Relaxed structures from a DFT study of CH2CH adsorbed on Mo(110)

They can include metastable forms and reference structures, such as a clean host or a free molecule. Learned potentials proposed many of the starting structures, and made any amorphous part.

A slab (C2H3Mo64), relaxed in rev-vdW-DF2 with the first 32 atoms held:
69
Lattice="10.9074 0 0 -3.6358 10.2836 0 0 0 22.5" pbc="T T F"
Mo 0 0 6
Mo 2.727 0 6
Mo 5.454 0 6
Mo 8.181 0 6
Mo -0.909 2.571 6
Mo 1.818 2.571 6
Mo 4.545 2.571 6
Mo 7.272 2.571 6
Mo -1.818 5.142 6
Mo 0.909 5.142 6
Mo 3.636 5.142 6
Mo 6.363 5.142 6
Mo -2.727 7.713 6
Mo 0 7.713 6
Mo 2.727 7.713 6
Mo 5.454 7.713 6
Mo 0.909 1.285 8.226
Mo 3.636 1.285 8.226
Mo 6.363 1.285 8.226
Mo 9.089 1.285 8.226
Mo 0 3.856 8.226
Mo 2.727 3.856 8.226
Mo 5.454 3.856 8.226
Mo 8.181 3.856 8.226
Mo -0.909 6.427 8.226
Mo 1.818 6.427 8.226
Mo 4.545 6.427 8.226
Mo 7.272 6.427 8.226
Mo -1.818 8.998 8.226
Mo 0.909 8.998 8.226
Mo 3.636 8.998 8.226
Mo 6.363 8.998 8.226
Mo 1.835 2.593 10.441
Mo 5.436 7.691 10.443
Mo 0 0.004 10.473
Mo 2.722 0.008 10.473
Mo 5.454 0 10.453
Mo -0.901 2.568 10.475
Mo 4.545 2.573 10.462
Mo 7.271 2.572 10.451
Mo -1.814 5.14 10.451
Mo 0.909 5.143 10.462
Mo 3.629 5.14 10.461
Mo 6.366 5.14 10.467
Mo 0.001 7.711 10.452
Mo 2.723 7.713 10.461
Mo 8.171 7.713 10.48
Mo 4.55 10.277 10.48
Mo 3.652 1.278 12.601
Mo 6.358 1.291 12.605
Mo 2.714 3.844 12.592
Mo -0.01 3.868 12.598
Mo 5.458 3.857 12.591
Mo 8.186 3.852 12.605
Mo -0.91 6.431 12.603
Mo 1.834 6.428 12.603
Mo 7.319 6.39 12.611
Mo 4.534 6.468 12.604
Mo -1.781 8.975 12.645
Mo 0.899 9.005 12.604
Mo 3.589 9.03 12.601
Mo 0.909 1.289 12.657
Mo 9.053 1.305 12.655
Mo 6.339 8.989 12.699
H 6.014 7.295 13.729
C 10.326 0.431 14.168
C -3.051 9.887 14.151
H 9.914 0.728 15.148
H -2.625 9.566 15.117

A slab (C2H3Mo64), relaxed in rev-vdW-DF2 with the first 32 atoms held:
69
Lattice="10.9074 0 0 -3.6358 10.2836 0 0 0 22.5" pbc="T T F"
Mo 0 0 6
Mo 2.727 0 6
Mo 5.454 0 6
Mo 8.181 0 6
Mo -0.909 2.571 6
Mo 1.818 2.571 6
Mo 4.545 2.571 6
Mo 7.272 2.571 6
Mo -1.818 5.142 6
Mo 0.909 5.142 6
Mo 3.636 5.142 6
Mo 6.363 5.142 6
Mo -2.727 7.713 6
Mo 0 7.713 6
Mo 2.727 7.713 6
Mo 5.454 7.713 6
Mo 0.909 1.285 8.226
Mo 3.636 1.285 8.226
Mo 6.363 1.285 8.226
Mo 9.089 1.285 8.226
Mo 0 3.856 8.226
Mo 2.727 3.856 8.226
Mo 5.454 3.856 8.226
Mo 8.181 3.856 8.226
Mo -0.909 6.427 8.226
Mo 1.818 6.427 8.226
Mo 4.545 6.427 8.226
Mo 7.272 6.427 8.226
Mo -1.818 8.998 8.226
Mo 0.909 8.998 8.226
Mo 3.636 8.998 8.226
Mo 6.363 8.998 8.226
Mo 7.244 2.553 10.439
Mo 0.016 7.737 10.429
Mo -0.001 0 10.451
Mo 2.722 0.006 10.465
Mo 1.816 2.571 10.457
Mo 4.54 2.57 10.463
Mo 9.987 2.573 10.471
Mo 0.9 5.147 10.475
Mo 3.637 5.141 10.46
Mo 6.367 5.133 10.477
Mo 9.083 5.143 10.473
Mo -2.714 7.71 10.477
Mo 2.729 7.708 10.463
Mo 5.46 7.704 10.462
Mo 1.813 10.28 10.463
Mo 4.544 10.281 10.462
Mo 0.889 1.292 12.604
Mo 3.643 1.283 12.596
Mo 6.353 1.301 12.593
Mo 9.101 1.266 12.599
Mo 0.017 3.84 12.642
Mo 8.174 3.793 12.636
Mo 2.71 3.86 12.6
Mo 5.456 3.855 12.606
Mo -0.919 6.428 12.65
Mo 1.827 6.422 12.598
Mo 4.55 6.421 12.612
Mo -1.83 9.034 12.593
Mo 0.896 8.976 12.588
Mo 3.626 9.002 12.595
Mo 6.364 8.989 12.605
Mo 7.222 6.478 12.674
C -1.398 4.75 14.11
C 8.77 5.989 14.445
H 7.636 5.877 14.595
H -0.718 4.356 14.899
H -1.8 6.57 15.318

A slab (C2H3Mo64), relaxed in rev-vdW-DF2 with the first 32 atoms held:
69
Lattice="10.9074 0 0 -3.6358 10.2836 0 0 0 22.5" pbc="T T F"
Mo 0 0 6
Mo 2.727 0 6
Mo 5.454 0 6
Mo 8.181 0 6
Mo -0.909 2.571 6
Mo 1.818 2.571 6
Mo 4.545 2.571 6
Mo 7.272 2.571 6
Mo -1.818 5.142 6
Mo 0.909 5.142 6
Mo 3.636 5.142 6
Mo 6.363 5.142 6
Mo -2.727 7.713 6
Mo 0 7.713 6
Mo 2.727 7.713 6
Mo 5.454 7.713 6
Mo 0.909 1.285 8.226
Mo 3.636 1.285 8.226
Mo 6.363 1.285 8.226
Mo 9.089 1.285 8.226
Mo 0 3.856 8.226
Mo 2.727 3.856 8.226
Mo 5.454 3.856 8.226
Mo 8.181 3.856 8.226
Mo -0.909 6.427 8.226
Mo 1.818 6.427 8.226
Mo 4.545 6.427 8.226
Mo 7.272 6.427 8.226
Mo -1.818 8.998 8.226
Mo 0.909 8.998 8.226
Mo 3.636 8.998 8.226
Mo 6.363 8.998 8.226
Mo 4.549 2.571 10.447
Mo 7.256 2.581 10.448
Mo -0.893 10.273 10.447
Mo 1.817 10.279 10.449
Mo -0.907 2.573 10.488
Mo 1.826 2.579 10.454
Mo 0.903 5.148 10.463
Mo 3.636 5.143 10.47
Mo 6.361 5.15 10.453
Mo 9.086 5.142 10.476
Mo 0 7.708 10.453
Mo 2.721 7.714 10.464
Mo 5.455 7.708 10.459
Mo 8.177 7.712 10.474
Mo 4.535 10.271 10.452
Mo 7.263 10.282 10.488
Mo 1.059 1.205 12.646
Mo 3.639 1.279 12.605
Mo 6.363 1.288 12.605
Mo 8.947 1.374 12.648
Mo 2.755 3.836 12.595
Mo 5.449 3.866 12.61
Mo 8.088 3.92 12.611
Mo -0.94 6.398 12.607
Mo 1.76 6.404 12.611
Mo 4.579 6.449 12.589
Mo 7.254 6.481 12.624
Mo -1.738 8.946 12.607
Mo 0.906 8.979 12.614
Mo 3.616 8.998 12.584
Mo -0.07 3.755 12.7
Mo 6.405 9.098 12.675
H 1.447 4.729 13.701
C 10.396 0.545 14.086
C -0.399 1.991 14.104
H 10.368 0.011 15.05
H -0.367 2.499 15.081

A slab (C2H3Mo64), relaxed in rev-vdW-DF2 with the first 32 atoms held:
69
Lattice="10.9074 0 0 -3.6358 10.2836 0 0 0 22.5" pbc="T T F"
Mo 0 0 6
Mo 2.727 0 6
Mo 5.454 0 6
Mo 8.181 0 6
Mo -0.909 2.571 6
Mo 1.818 2.571 6
Mo 4.545 2.571 6
Mo 7.272 2.571 6
Mo -1.818 5.142 6
Mo 0.909 5.142 6
Mo 3.636 5.142 6
Mo 6.363 5.142 6
Mo -2.727 7.713 6
Mo 0 7.713 6
Mo 2.727 7.713 6
Mo 5.454 7.713 6
Mo 0.909 1.285 8.226
Mo 3.636 1.285 8.226
Mo 6.363 1.285 8.226
Mo 9.089 1.285 8.226
Mo 0 3.856 8.226
Mo 2.727 3.856 8.226
Mo 5.454 3.856 8.226
Mo 8.181 3.856 8.226
Mo -0.909 6.427 8.226
Mo 1.818 6.427 8.226
Mo 4.545 6.427 8.226
Mo 7.272 6.427 8.226
Mo -1.818 8.998 8.226
Mo 0.909 8.998 8.226
Mo 3.636 8.998 8.226
Mo 6.363 8.998 8.226
Mo 6.345 5.152 10.432
Mo 5.448 7.709 10.447
Mo 4.543 10.272 10.448
Mo 2.734 0.003 10.456
Mo 5.454 0.001 10.47
Mo -0.902 2.582 10.479
Mo 1.818 2.577 10.475
Mo 4.554 2.563 10.475
Mo 7.28 2.555 10.48
Mo -1.817 5.146 10.47
Mo 0.915 5.137 10.465
Mo 3.628 5.138 10.459
Mo -2.725 7.714 10.454
Mo 0.003 7.716 10.47
Mo 2.724 7.708 10.47
Mo -3.632 10.278 10.452
Mo 0.983 1.219 12.591
Mo 3.673 1.298 12.618
Mo 2.675 3.844 12.605
Mo 5.445 3.893 12.59
Mo 8.129 3.976 12.589
Mo 1.805 6.398 12.61
Mo 4.545 6.407 12.598
Mo -0.885 6.451 12.585
Mo 7.256 6.461 12.596
Mo -1.812 9.006 12.612
Mo 0.92 9.018 12.6
Mo 3.64 8.973 12.584
Mo 6.363 8.997 12.598
Mo 9.135 1.204 12.65
Mo 6.423 1.345 12.672
Mo -0.07 3.776 12.699
C 9.267 2.899 14.097
C 8.281 1.912 14.571
H 7.224 2.266 14.704
H -0.775 3.108 14.781
H 8.559 1.258 15.413
